Relaxed surfaces of Hf3Os2HgAu (Cmmm)

Miller indices refer to the conventional cell with roughly a = 4.6 Å, b = 24.4 Å, c = 4.6 Å. A slab's termination, or an adsorbate's site, needn't be the most stable one. Unless it was free, the lattice is the bulk crystal's, which may come from another functional.

A (010) slab (2 Au, 6 Hf, 2 Hg and 4 Os atoms), relaxed in r2SCAN:
14
Lattice="4.5148 0 0 0 4.5265 0 0 0 25.779" pbc="T T F"
Hg 0 0 7.451
Au 2.257 2.263 7.801
Hf 2.257 0 9.58
Hf 0 2.263 9.58
Os 0 0 11.203
Os 2.257 2.263 11.236
Hf 2.257 0 12.889
Hf 0 2.263 12.889
Os 2.257 2.263 14.543
Os 0 0 14.576
Hf 2.257 0 16.199
Hf 0 2.263 16.199
Au 2.257 2.263 17.978
Hg 0 0 18.328

A (010) slab with H added as an adsorbate (4 Au, 1 H, 12 Hf, 4 Hg and 8 Os atoms), relaxed in r2SCAN with the first 16 atoms held:
29
Lattice="4.5148 4.5265 0 -4.5148 4.5265 0 0 0 25.779" pbc="T T F"
Hg 0 0 6.201
Hg 0 4.526 6.201
Au -2.257 2.263 6.551
Au 2.257 2.263 6.551
Hf 0 2.263 8.33
Hf -2.257 4.526 8.33
Hf 2.257 4.526 8.33
Hf 0 6.79 8.33
Os 0 0 9.953
Os -2.257 2.263 9.986
Os 2.257 2.263 9.986
Os 0 4.526 9.953
Hf 0 2.263 11.639
Hf -2.257 4.526 11.639
Hf 2.257 4.526 11.639
Hf 0 6.79 11.639
Os -2.257 2.271 13.284
Os -4.51 4.526 13.323
Os -0.005 4.526 13.323
Os -2.257 6.782 13.296
Hf -0.026 2.277 14.929
Hf 2.257 4.534 14.94
Hf 0.026 6.804 14.929
Hf -2.257 4.521 15.004
Au 2.257 2.276 16.662
Au 2.257 6.761 16.738
Hg 0.171 4.45 17.096
Hg 4.344 4.45 17.096
H -2.257 5.1 17.169

A (010) slab with H added as an adsorbate (4 Au, 1 H, 12 Hf, 4 Hg and 8 Os atoms), relaxed in r2SCAN with the first 16 atoms held:
29
Lattice="4.5148 4.5265 0 -4.5148 4.5265 0 0 0 25.779" pbc="T T F"
Hg 0 0 6.201
Hg 0 4.526 6.201
Au -2.257 2.263 6.551
Au 2.257 2.263 6.551
Hf 0 2.263 8.33
Hf -2.257 4.526 8.33
Hf 2.257 4.526 8.33
Hf 0 6.79 8.33
Os 0 0 9.953
Os -2.257 2.263 9.986
Os 2.257 2.263 9.986
Os 0 4.526 9.953
Hf 0 2.263 11.639
Hf -2.257 4.526 11.639
Hf 2.257 4.526 11.639
Hf 0 6.79 11.639
Os 0 0 13.319
Os -2.257 2.263 13.265
Os 0 4.526 13.319
Os 2.257 2.263 13.358
Hf -0.051 2.263 14.939
Hf -2.257 4.476 14.94
Hf 2.257 4.577 14.94
Hf 0.051 6.79 14.939
Au 2.257 2.263 16.605
Au -2.257 2.263 16.773
Hg 0 0 17.058
Hg 0 4.526 17.058
H 2.257 2.263 18.236

A (010) slab (4 Au, 12 Hf, 4 Hg and 8 Os atoms), relaxed in r2SCAN with the first 16 atoms held:
28
Lattice="4.5148 4.5265 0 -4.5148 4.5265 0 0 0 25.779" pbc="T T F"
Hg 0 0 6.201
Hg 0 4.526 6.201
Au -2.257 2.263 6.551
Au 2.257 2.263 6.551
Hf 0 2.263 8.33
Hf -2.257 4.526 8.33
Hf 2.257 4.526 8.33
Hf 0 6.79 8.33
Os 0 0 9.953
Os -2.257 2.263 9.986
Os 2.257 2.263 9.986
Os 0 4.526 9.953
Hf 0 2.263 11.639
Hf -2.257 4.526 11.639
Hf 2.257 4.526 11.639
Hf 0 6.79 11.639
Os 0 0 13.326
Os -2.257 2.263 13.296
Os 2.257 2.263 13.296
Os 0 4.526 13.327
Hf 0 2.262 14.95
Hf 0 6.79 14.948
Hf -2.257 4.526 14.95
Hf 2.257 4.526 14.95
Au -2.255 6.788 16.745
Au 2.256 6.789 16.744
Hg 0.001 4.525 17.082
Hg -0.001 9.049 17.083
